Relaxed surfaces of Sc13S32Ti6Rb (P2/m)

Miller indices refer to the conventional cell with roughly a = 6.3 Å, b = 14.4 Å, c = 14.1 Å, beta = 97.8°. A slab's termination, or an adsorbate's site, needn't be the most stable one. Unless it was free, the lattice is the bulk crystal's, which may come from another functional.

A (001) slab (2 Rb, 64 S, 26 Sc and 12 Ti atoms), relaxed in r2SCAN+rVV10:
104
Lattice="12.5116 0 0 0 14.3973 0 0 0 29.6508" pbc="T T F"
Rb 10.327 7.199 7.984
S 0.135 0 10.419
S 6.403 0 10.412
S 0.12 3.575 10.445
S 6.398 3.563 10.436
S 3.12 5.285 10.377
S 9.374 5.286 10.421
S 6.243 7.199 10.39
S 12.468 7.199 10.396
S 3.12 9.112 10.377
S 9.374 9.111 10.421
S 0.12 10.822 10.445
S 6.398 10.834 10.436
S 3.072 1.765 10.498
S 9.334 1.77 10.506
S 3.072 12.633 10.498
S 9.334 12.628 10.506
Ti 2.134 3.623 11.659
Ti 8.351 3.579 11.706
Sc 5.262 5.364 11.748
Sc 2.075 7.199 11.702
Sc 5.262 9.033 11.748
Ti 2.134 10.775 11.659
Ti 8.351 10.819 11.706
Ti 2.006 0 11.776
Ti 8.285 0 11.764
Sc 5.242 1.77 11.81
Sc 11.509 1.777 11.832
Sc 11.519 5.351 11.8
Sc 8.3 7.199 11.759
Sc 11.519 9.047 11.8
Sc 5.242 12.627 11.81
Sc 11.509 12.621 11.832
S 4.103 3.598 13.241
S 1.139 5.306 13.239
S 1.139 9.091 13.239
S 4.103 10.799 13.241
S 4.204 0 13.304
S 10.443 0 13.305
S 1.123 1.731 13.273
S 7.376 1.737 13.269
S 10.354 3.595 13.271
S 7.371 5.286 13.259
S 4.164 7.199 13.336
S 7.371 9.111 13.259
S 10.354 10.803 13.271
S 1.123 12.666 13.273
S 7.376 12.661 13.269
S 10.409 7.199 13.371
Sc 0 0 14.825
Sc 6.256 0 14.825
Sc 3.138 5.286 14.813
Sc 9.373 5.286 14.838
Sc 3.138 9.112 14.813
Sc 9.373 9.112 14.838
S 2.068 0 16.346
S 8.308 0 16.347
S 2.102 7.199 16.28
S 8.347 7.199 16.315
S 5.135 1.737 16.382
S 11.389 1.731 16.377
S 2.158 3.595 16.38
S 8.409 3.598 16.41
S 5.14 5.286 16.391
S 11.373 5.306 16.411
S 5.14 9.111 16.391
S 11.373 9.091 16.411
S 2.158 10.803 16.38
S 8.409 10.799 16.41
S 5.135 12.661 16.382
S 11.389 12.666 16.377
Sc 1.003 1.777 17.819
Sc 7.269 1.77 17.841
Sc 1.003 12.621 17.819
Sc 7.269 12.627 17.841
Ti 4.227 0 17.887
Ti 10.505 0 17.875
Ti 4.16 3.579 17.945
Sc 0.992 5.351 17.851
Sc 7.249 5.364 17.903
Sc 4.212 7.199 17.892
Sc 10.437 7.199 17.948
Sc 0.992 9.047 17.851
Sc 7.249 9.033 17.903
Ti 4.16 10.819 17.945
Ti 10.377 3.623 17.991
Ti 10.377 10.775 17.991
S 3.178 1.77 19.145
S 3.178 12.628 19.145
S 6.109 0 19.239
S 12.377 0 19.232
S 9.439 1.765 19.152
S 6.114 3.563 19.215
S 12.392 3.575 19.205
S 3.138 5.286 19.23
S 3.138 9.111 19.23
S 6.114 10.834 19.215
S 12.392 10.822 19.205
S 9.439 12.633 19.152
S 9.392 5.285 19.274
S 0.043 7.199 19.255
S 6.269 7.199 19.261
S 9.392 9.112 19.274
Rb 2.185 7.199 21.667

A (12-1) slab (3 Rb, 96 S, 39 Sc and 18 Ti atoms), relaxed in r2SCAN+rVV10:
156
Lattice="14.4149 0 0 -3.7539 18.7011 0 0 0 30.1158" pbc="T T F"
S 6.007 12.985 7.624
S 13.653 3.515 8.243
S 0.895 7.58 8.198
S 7.779 17.433 8.217
Sc 6.81 15.123 8.267
Ti 0.359 5.46 8.754
S 6.871 9.482 8.938
S 8.548 0.174 9.032
S -3.153 18.557 9.022
Sc 7.476 11.828 9.227
S 0.271 13.791 9.172
S 10.399 4.574 9.325
S -1.659 9.396 9.33
S 8.803 14.22 9.367
S 2.276 4.536 9.471
Sc -0.542 11.599 9.504
Sc 1.07 2.263 9.566
Sc 9.326 2.405 9.585
Sc 9.712 16.617 9.563
Rb 3.482 13.102 9.974
Ti 6.433 17.931 10.243
S 7.412 6.405 10.314
S 5.538 15.72 10.29
Ti 0.359 8.372 10.372
S 1.42 10.505 10.443
S 9.519 10.773 10.44
S -2.564 15.666 10.438
Ti 8.138 8.511 10.535
S 11.343 1.462 10.623
Sc 12.38 3.764 10.583
S -0.793 6.052 10.632
S 3.126 1.315 10.66
Ti -1.686 17.792 10.76
S 6.444 12.363 11.412
Sc -0.491 14.547 11.392
Sc 9.227 5.279 11.514
S 10.327 7.599 11.513
Sc 11.557 9.756 11.482
S 0.362 16.917 11.472
S 2.186 7.418 11.603
S -1.698 12.153 11.631
Sc 7.471 14.642 11.596
S 8.499 17.025 11.611
S 8.262 2.878 11.698
S 0.136 2.758 11.751
Sc 1.333 5.057 11.813
S 5.547 18.456 12.534
S -0.732 8.852 12.615
S 7.326 9.047 12.646
Sc 8.363 11.357 12.649
Ti 10.122 1.966 12.836
S 11.275 4.163 12.835
Sc 0.492 11.159 12.798
S 1.443 13.532 12.84
S -2.62 18.304 12.807
Ti 2.397 1.843 12.868
S 9.52 13.704 12.87
S 3.27 4.03 12.97
S -1.507 14.899 13.849
S 4.231 0.899 13.893
S 8.35 5.683 13.911
Sc 1.28 7.875 13.887
Sc 9.306 7.993 13.861
S 10.52 10.379 13.852
Sc 11.641 12.76 13.945
S 6.486 15.051 13.866
Sc -0.457 17.231 13.891
Sc 7.398 17.419 13.897
S 12.268 1.012 13.998
S 0.24 5.502 14.03
S 2.347 10.125 14.023
S 1.201 2.255 14.983
S 9.209 2.491 14.952
S -0.673 11.796 15.027
S 7.409 11.929 14.99
Ti 0.564 13.947 14.984
Ti 8.29 14.069 14.952
Sc 0 0 15.058
Ti 10.097 4.754 15.132
S 3.252 6.772 15.126
S 11.334 6.905 15.089
Rb 5.331 9.351 15.058
S 9.46 16.446 15.133
Ti 2.371 4.633 15.164
S 1.452 16.21 15.164
S 8.314 8.576 16.093
S 10.421 13.199 16.086
S -1.607 17.689 16.118
Sc 3.263 1.282 16.219
Sc 11.118 1.47 16.225
S 4.175 3.65 16.249
Sc -0.98 5.941 16.171
Sc 9.381 10.826 16.229
S 2.311 13.018 16.205
S 6.43 17.802 16.222
S 12.168 3.802 16.266
S 0.141 8.322 16.264
Sc 1.355 10.708 16.255
S 7.391 14.671 17.146
S 1.141 4.997 17.245
Ti 8.264 16.858 17.248
S 13.281 0.398 17.309
S 9.218 5.169 17.275
Sc 10.169 7.542 17.318
S -0.614 14.539 17.28
Ti 0.539 16.735 17.28
Sc 2.298 7.344 17.466
S 3.335 9.654 17.469
S 11.393 9.849 17.5
S 5.114 0.245 17.581
Sc 9.328 13.644 18.303
S 2.399 15.823 18.418
S 10.525 15.943 18.364
S 2.162 1.676 18.504
Sc 3.19 4.059 18.52
S 12.359 6.548 18.485
S 8.475 11.283 18.513
S 10.299 1.784 18.644
Sc -0.896 8.945 18.633
S 0.334 11.102 18.603
Sc 1.434 13.422 18.602
Sc 11.152 4.154 18.724
S 4.217 6.338 18.703
Ti 12.347 0.909 19.355
S 11.454 12.649 19.484
Sc -1.719 14.937 19.533
S -0.682 17.239 19.493
S 7.535 17.386 19.455
Ti 2.523 10.19 19.581
S 13.225 3.035 19.678
S 1.142 7.929 19.675
S 9.241 8.196 19.673
Ti 10.302 10.329 19.744
S 5.123 2.981 19.825
S 3.249 12.296 19.802
Ti 4.228 0.77 19.873
Rb 7.179 5.6 20.142
Sc 1.335 16.296 20.531
Sc 9.591 16.438 20.549
Sc 0.949 2.084 20.553
Sc 11.203 7.102 20.612
S 8.385 14.165 20.645
S 1.858 4.481 20.748
S 12.32 9.305 20.786
S 0.262 14.127 20.791
S 10.39 4.91 20.943
Sc 3.185 6.873 20.889
S 13.814 0.144 21.094
S 2.113 18.528 21.083
S 3.79 9.22 21.178
Ti 10.302 13.241 21.362
Sc 3.851 3.579 21.849
S 2.882 1.268 21.898
S 9.766 11.121 21.918
S -2.992 15.186 21.872
S 4.654 5.716 22.492

A (010) slab (1 Rb, 32 S, 13 Sc and 6 Ti atoms), relaxed in r2SCAN+rVV10 with the first 26 atoms held:
52
Lattice="6.2558 0 0 -1.9308 13.7508 0 0 0 28.4935" pbc="T T F"
S 5.136 1.567 11.451
Sc 1.013 3.019 11.491
S 3.186 4.338 11.491
S 1.138 9.412 11.491
Sc 3.312 10.732 11.491
S -0.811 12.184 11.451
S 2.157 1.568 13.305
Ti 4.156 3.135 13.303
S -0.127 4.39 13.295
S 4.452 9.361 13.295
Ti 0.168 10.616 13.303
S 2.168 12.183 13.305
Sc 3.128 0 14.995
S 5.134 1.563 15.008
S 3.144 4.402 15.005
S 1.181 9.349 15.005
S -0.809 12.188 15.008
Sc 0.995 3.037 15.071
Sc 3.33 10.714 15.071
S 2.096 1.46 16.919
Sc 4.195 3.064 16.919
S 0.018 4.409 16.919
Rb 2.162 6.875 16.919
S 4.307 9.341 16.919
Sc 0.13 10.687 16.919
S 2.229 12.291 16.919
S 3.133 4.219 7.881
S 1.192 9.531 7.881
S 5.297 1.564 7.978
S -0.972 12.186 7.978
Sc 1.029 3.026 8.14
Sc 3.296 10.725 8.14
Ti 4.165 3.086 9.542
Ti 0.16 10.665 9.542
Sc 0 0 9.735
S 2.114 1.519 9.723
S -0.128 4.448 9.708
S 4.453 9.303 9.708
S 2.211 12.232 9.723
S 5.216 1.479 18.719
S -0.891 12.272 18.719
Sc 3.128 0 18.809
S 3.151 4.441 18.839
S 1.174 9.31 18.839
Sc 0.996 3.073 18.892
Sc 3.329 10.678 18.892
Ti 4.175 2.931 20.184
Ti 0.15 10.82 20.184
S 2.351 1.601 20.634
S 1.974 12.15 20.634
S -0.257 3.906 20.941
S 4.582 9.844 20.941

A (110) slab (2 Rb, 64 S, 26 Sc and 12 Ti atoms), relaxed in r2SCAN+rVV10 with the first 40 atoms held:
104
Lattice="13.8857 0 0 0.8699 15.6736 0 0 0 27.1504" pbc="T T F"
S 13.601 9.962 11.482
Sc 1.305 12.053 11.491
S 2.992 13.899 11.476
Sc 11.886 7.919 11.551
S 10.391 5.924 11.697
S 2.574 7.658 11.999
Sc 4.19 9.699 12.092
S 5.662 11.796 12.063
Ti 11.42 1.83 12.168
S 13.048 3.686 12.232
S 10.902 15.533 12.268
S 5.234 5.54 12.588
Sc 3.719 3.513 12.737
S 2.097 1.56 12.796
S 13.503 13.312 12.841
S 10.392 9.311 12.995
Sc 11.886 11.316 13.013
S 2.574 11.17 13.51
Ti 4.266 13.033 13.495
S 5.593 15.011 13.483
S 13.052 6.952 13.641
S 10.033 3.111 13.667
Ti 11.359 5.09 13.655
Sc 3.739 6.806 14.137
S 5.234 8.812 14.155
S 2.122 4.811 14.309
S 12.658 0.889 14.355
Sc 11.907 14.609 14.414
S 10.391 12.582 14.562
S 4.723 2.589 14.882
S 2.577 14.437 14.918
Ti 3.336 0.619 14.982
S 9.963 6.326 15.087
Sc 11.435 8.423 15.058
S 13.052 10.464 15.152
S 5.234 12.198 15.453
Sc 3.739 10.203 15.599
S 12.633 4.223 15.675
Sc 0.435 6.069 15.66
S 2.024 8.161 15.668
S 11.333 5.774 7.719
S 13.868 9.301 7.845
S 5.83 11.227 8.172
Ti 12.372 7.587 8.369
S 3.036 7.357 8.549
S 13.484 3.151 8.663
Sc 4.57 9.307 8.665
S 11.469 14.955 8.732
Sc 11.886 1.326 8.923
S 5.3 4.981 8.958
S 2.639 1.435 9.142
S 10.837 8.885 9.418
Sc 12.543 10.872 9.424
S 13.997 12.85 9.44
Ti 4.042 3.183 9.589
S 6.04 14.613 9.721
Sc 1.406 8.529 9.929
Sc 4.759 12.664 9.899
Sc 11.901 4.618 9.996
S 2.9 10.622 9.97
S 13.567 6.637 10.098
S 10.33 2.646 10.24
Ti 4.273 6.356 10.546
S 5.719 8.267 10.548
Rb 8.2 10.484 10.572
Sc 0.853 2.407 10.737
S 2.498 4.483 10.683
Ti 12.263 14.156 10.686
S 10.901 12.221 10.789
S 13.061 0.455 10.879
Sc 3.767 0.194 11.209
S 5.301 2.288 11.198
Sc 10.989 2.255 15.942
S 9.455 0.16 15.953
S 1.694 1.994 16.272
Sc 0.017 0.041 16.413
S 4.725 5.901 16.362
Ti 3.362 3.966 16.465
S 13.127 13.639 16.468
Rb 7.426 7.638 16.578
S 9.907 9.855 16.602
Ti 11.352 11.766 16.604
S 5.295 15.476 16.911
S 2.059 11.485 17.052
S 12.726 7.5 17.18
Sc 14.22 9.593 17.221
Sc 3.725 13.504 17.154
Sc 10.866 5.458 17.251
S 9.585 3.509 17.429
Ti 11.583 14.939 17.562
S 1.628 5.272 17.71
Sc 3.082 7.25 17.727
S 4.788 9.237 17.733
S 12.117 1.014 18.008
Sc 2.869 1.122 18.227
S 10.326 13.142 18.193
S 4.157 3.167 18.418
Sc 11.056 8.815 18.486
S 2.141 14.971 18.487
S 12.59 10.765 18.601
Ti 3.253 10.536 18.782
S 9.795 6.895 18.979
S 1.757 8.822 19.306
S 4.292 12.348 19.431

A (101) slab (2 Rb, 64 S, 26 Sc and 12 Ti atoms), relaxed in r2SCAN+rVV10 with the first 30 atoms held:
104
Lattice="14.3973 0 0 0 16.0033 0 0 0 26.9278" pbc="T T F"
S 0 12.127 12.648
S 3.575 12.167 12.635
S 10.823 12.167 12.635
S 7.199 12.224 12.77
Sc 1.771 13.927 12.913
Sc 5.35 13.903 12.907
Sc 9.047 13.903 12.907
Sc 12.627 13.927 12.913
S 0 15.742 13.047
S 7.199 15.821 13.046
Sc 5.274 1.6 13.186
Sc 9.123 1.6 13.186
S 3.584 3.444 13.218
S 10.813 3.444 13.218
S 3.584 15.76 13.154
S 10.813 15.76 13.154
S 7.199 3.383 13.326
S 0 3.461 13.325
Sc 1.771 5.276 13.459
Sc 5.35 5.301 13.465
Sc 9.047 5.301 13.465
Sc 12.627 5.276 13.459
S 7.199 6.98 13.602
S 3.575 7.037 13.737
S 10.823 7.037 13.737
S 0 7.077 13.725
S 5.284 13.829 15.452
S 9.113 13.829 15.452
S 1.77 13.906 15.456
S 12.627 13.906 15.456
S 0 0.512 7.914
Sc 1.687 2.286 8.339
Sc 12.71 2.286 8.339
S 3.674 3.662 8.355
S 10.724 3.662 8.355
S 0 4.039 8.407
S 1.788 11.261 9.507
S 12.61 11.261 9.507
S 5.29 10.868 9.723
S 9.108 10.868 9.723
Sc 7.199 12.43 10.302
Ti 3.712 12.34 10.352
Ti 10.686 12.34 10.352
Ti 0 12.423 10.355
S 5.269 14.141 10.359
S 9.128 14.141 10.359
S 1.755 14.269 10.375
S 12.642 14.269 10.375
Sc 0 -0.001 10.466
Rb 7.199 8.246 10.459
Ti 3.728 3.66 10.613
Ti 10.67 3.66 10.613
S 5.339 1.882 10.705
S 9.058 1.882 10.705
S 1.728 2.01 10.731
S 12.669 2.01 10.731
Sc 7.199 3.551 10.831
Ti 0 3.903 10.831
S 5.383 5.34 10.887
S 9.014 5.34 10.887
S 1.818 5.343 10.955
S 12.58 5.343 10.955
S 1.756 1.32 15.628
S 12.641 1.32 15.628
Ti 3.599 15.421 15.623
Ti 10.798 15.421 15.623
Ti 0 15.51 15.593
S 5.311 1.287 15.725
S 9.086 1.287 15.725
Sc 7.199 15.487 15.671
Sc 0 3.211 15.876
Ti 0 6.928 15.941
S 5.282 5.039 15.992
S 9.115 5.039 15.992
Sc 7.199 6.801 16.019
Rb 7.199 11.201 16.039
S 1.712 5.121 16.074
S 12.685 5.121 16.074
Ti 3.432 6.914 16.131
Ti 10.965 6.914 16.131
S 5.298 8.51 16.374
S 9.1 8.51 16.374
S 1.738 8.365 16.524
S 12.659 8.365 16.524
S 3.558 15.421 17.995
S 10.839 15.421 17.995
S 0 15.473 17.981
Sc 1.806 1.243 18.085
Sc 12.592 1.243 18.085
Sc 5.386 1.115 18.178
Sc 9.011 1.115 18.178
S 7.199 15.432 18.215
S 0 2.936 18.36
Sc 5.2 4.598 18.374
Sc 9.198 4.598 18.374
S 7.199 2.95 18.68
S 7.199 6.336 18.7
S 3.687 6.522 18.734
S 10.71 6.522 18.734
Sc 5.494 8.18 18.751
Sc 8.904 8.18 18.751
S 3.684 2.761 18.97
S 10.713 2.761 18.97
S 7.199 9.706 19.527

A (12-2) slab (3 Rb, 96 S, 39 Sc and 18 Ti atoms), relaxed in r2SCAN+rVV10 with the first 73 atoms held:
156
Lattice="17.3504 0 0 -7.6299 17.4816 0 0 0 30.423" pbc="T T F"
Sc 1.171 7.915 12.328
Ti -2.598 16.642 12.347
S 14.792 3.38 12.541
S 0.555 5.399 12.61
S 10.977 12.145 12.558
S -3.256 14.29 12.712
S -0.387 16.263 12.897
Sc 14.34 0.869 12.988
S 3.506 7.446 13.009
Sc 10.522 9.66 13.053
Rb 6.768 7.335 13.17
Sc 3.014 5.009 13.287
S 10.03 7.224 13.331
Sc -0.805 13.8 13.352
S 6.293 15.888 13.443
S 16.792 0.379 13.627
S 12.981 9.27 13.73
S 2.558 2.524 13.782
S -1.257 11.29 13.799
S 5.406 4.461 13.966
Sc 12.364 6.755 14.012
Ti 8.503 15.509 13.993
S 1.567 13.28 14.109
Ti 5.019 2.166 14.299
S 11.945 4.242 14.285
Sc -1.907 8.92 14.261
Ti 1.204 10.935 14.318
S 8.154 13.144 14.307
S -2.435 6.366 14.577
S -6.28 15.065 14.637
S -3.256 17.14 14.675
S 0.555 8.548 14.778
S 7.217 1.707 14.952
Sc 14.337 3.803 15.039
S 3.402 10.489 14.98
Sc 10.525 12.622 15.062
Sc -3.815 14.669 15.211
S 13.949 1.369 15.443
Sc 3.014 8.055 15.384
Sc -0.805 16.717 15.361
S 10.134 10.15 15.471
S -0.555 3.309 15.645
S -4.374 12.199 15.748
S 2.435 5.492 15.846
S -1.35 14.274 15.786
Ti 16.146 0.922 16.105
S 5.406 7.615 16.138
Ti 12.331 9.691 16.124
S 1.567 16.195 16.116
Sc 1.907 2.938 16.162
S 8.154 16.059 16.314
Sc 4.986 5.103 16.411
Ti 1.217 13.83 16.43
S 11.945 7.396 16.457
S 1.257 0.567 16.624
S -2.558 9.333 16.641
S 4.37 2.587 16.693
S 0.559 11.478 16.796
S 3.428 13.451 16.98
S 7.321 4.633 17.092
Sc 14.337 6.848 17.136
Sc 10.525 15.539 17.071
Rb 10.583 4.522 17.253
Sc 6.829 2.197 17.37
S 13.845 4.412 17.414
Sc 3.01 10.988 17.435
S 10.108 13.076 17.526
S -4.374 15.049 17.711
S -0.555 6.458 17.813
S 2.558 8.478 17.882
S -1.257 17.194 17.865
Sc -1.171 3.942 18.095
Ti -5.032 12.696 18.076
S 1.227 4.028 7.949
S -7.037 17.2 8.611
Ti 1.337 1.915 8.708
S -0.628 10.064 8.822
S 3.528 1.441 8.923
S -4.798 13.948 9.242
Sc -0.705 7.804 9.414
Sc -4.706 16.464 9.461
S 9.264 12.036 9.562
S -1.294 5.393 9.666
S 1.623 7.233 9.848
S 8.39 7.287 9.889
Sc 8.863 9.597 10.049
S -2.308 16.067 10.057
Ti 1.091 4.968 10.155
Sc 11.64 11.782 10.273
S 14.929 0.203 10.514
S 11.24 9.245 10.538
Ti -2.789 13.668 10.534
S -3.274 11.429 10.724
S 0.599 2.433 10.801
S -0.508 13.339 10.817
S 10.466 4.203 10.865
S 3.346 4.485 10.866
Sc 10.505 6.642 10.956
Sc -0.807 10.847 11.118
S 6.4 12.995 11.12
Sc 6.822 15.383 11.131
Sc 9.664 17.435 11.145
Sc 3.119 2.042 11.382
S 13.002 6.196 11.574
S 9.195 14.969 11.667
S -1.374 8.312 11.776
S -5.152 17.019 11.788
Ti 8.462 12.511 11.874
S 5.447 1.509 12.049
Sc -1.941 5.729 12.04
Ti 12.298 3.683 12.081
S 1.56 10.434 12.063
S 12.074 1.457 12.191
S 8.115 10.21 12.323
S 9.243 1.645 18.109
Ti 5.055 8.17 18.339
S 5.269 10.396 18.266
S 15.796 1.422 18.398
Sc 1.962 6.136 18.364
S 11.906 10.362 18.395
Ti 1.261 16.824 18.524
S -2.473 12.32 18.639
S 1.375 3.536 18.668
S 0.527 14.382 18.773
S 4.352 5.663 18.865
Sc -3.117 9.821 19.026
Sc 0.848 0.994 19.278
Sc 0.067 11.911 19.252
Sc 2.898 13.955 19.284
S 3.329 16.351 19.341
Sc 6.852 5.22 19.464
S 14.009 7.367 19.575
S 6.897 7.649 19.556
S -0.595 9.416 19.621
S 10.225 16.01 19.615
S 3.262 0.434 19.799
S 6.089 2.614 19.885
S 2.419 11.666 19.923
Ti -4.832 15.643 19.89
Sc 5.72 0.073 20.148
Ti -1.091 6.934 20.251
Sc 8.453 2.254 20.368
S -5.32 13.288 20.392
S -1.639 4.621 20.587
S 8.964 4.553 20.572
S 1.283 6.443 20.762
S 0.457 17.311 20.877
Sc 0.691 4.054 20.993
Sc -2.914 12.87 20.962
S -2.815 15.383 21.172
Rb 14.518 1.542 21.317
S -3.526 10.415 21.501
S 0.433 1.777 21.608
Ti -1.337 9.95 21.711
S -0.587 12.133 21.819
S -1.216 7.834 22.473

A (11-1) slab (2 Rb, 64 S, 26 Sc and 12 Ti atoms), relaxed in r2SCAN+rVV10 with the first 45 atoms held:
104
Lattice="14.4149 0 0 -1.877 15.5851 0 0 0 29.3373" pbc="T T F"
S 9.272 5.524 12.386
Sc 11.231 1.659 12.535
S 1.154 5.474 12.515
Sc 3.184 1.613 12.646
Sc -0.938 9.57 12.649
S 11.379 13.398 12.671
S 3.218 13.285 12.84
S 12.393 7.248 13.227
Ti 2.36 11.118 13.335
Ti 10.178 11.149 13.26
S 0.198 15.009 13.301
S 8.353 15.026 13.261
S 4.212 7.15 13.463
Sc 11.219 4.957 13.926
S 9.272 9.061 13.852
S 13.256 1.009 13.996
Sc 3.196 4.928 13.996
S 1.154 9.005 13.979
S 5.094 0.97 14.196
Ti 10.199 14.495 14.543
S 10.266 2.752 14.609
S 12.272 10.597 14.586
Rb 7.207 6.65 14.669
S 4.149 10.549 14.728
S 2.143 2.703 14.751
Ti 2.339 14.39 14.795
S 9.32 12.331 15.142
Sc 11.219 8.372 15.342
S 1.159 12.291 15.342
S 13.261 4.295 15.359
Sc 3.196 8.343 15.412
S 5.142 4.239 15.486
S 10.203 6.15 15.875
Ti 12.055 2.182 16.003
S 12.34 13.876 16.036
Ti 4.237 2.151 16.078
S 2.021 6.052 16.111
S 4.185 13.859 16.077
S 11.197 0.016 16.497
Sc 0.938 3.73 16.688
Sc 11.231 11.687 16.691
S 1.159 15.487 16.666
S 13.261 7.827 16.822
Sc 3.184 11.641 16.803
S 5.142 7.776 16.952
S 1.778 9.398 7.712
S 2.801 3.133 8.546
Sc 1.345 7.307 8.675
S 0.228 5.129 9.139
S 2.394 12.807 9.263
Ti 2.268 1.213 9.622
S -0.724 14.791 9.717
S 11.295 6.502 9.811
Sc 1.552 10.645 9.799
S 3.299 6.543 9.921
Ti 2.296 4.459 10.443
S 12.334 0.416 10.55
S 4.204 0.603 10.574
S 9.624 2.524 10.597
S 0.175 8.366 10.611
Rb 5.396 12.367 10.582
Ti 10.501 4.514 10.784
Sc 13.549 6.071 11.1
Sc 1.29 13.876 11.14
S 1.091 2.27 11.272
S 11.41 10.048 11.326
Sc 9.445 13.953 11.371
S 3.337 10.013 11.455
S 8.531 11.724 11.681
Sc 10.431 7.859 11.839
S 4.078 3.885 11.892
S 12.417 3.905 11.906
S 0.304 11.625 11.892
Sc 12.532 15.566 11.908
Sc 2.334 7.743 12.011
Sc 12.072 5.521 17.342
S 14.117 1.675 17.419
S 1.998 9.396 17.412
S 10.334 9.415 17.421
Sc 3.988 5.433 17.507
Sc -0.007 13.335 17.463
S 5.865 1.606 17.58
S 11.077 3.253 17.855
S 2.999 3.257 18.013
Sc 3.137 14.962 17.976
S -1.095 11.035 18.057
Sc 0.855 7.225 18.237
Sc 11.226 15.026 18.21
Ti 3.91 8.789 18.549
S -0.172 4.938 18.72
S 4.791 10.778 18.712
S 10.211 12.686 18.753
S 2.095 12.895 18.766
Ti 12.119 8.83 18.9
S 11.117 6.756 19.416
Sc 12.848 2.643 19.538
S 3.117 6.804 19.522
S -1.144 14.08 19.625
Ti 12.138 12.085 19.715
S 12.149 0.475 20.127
S -0.228 8.183 20.187
Sc 13.075 5.991 20.673
S 11.598 10.154 20.778
S 12.672 3.909 21.629
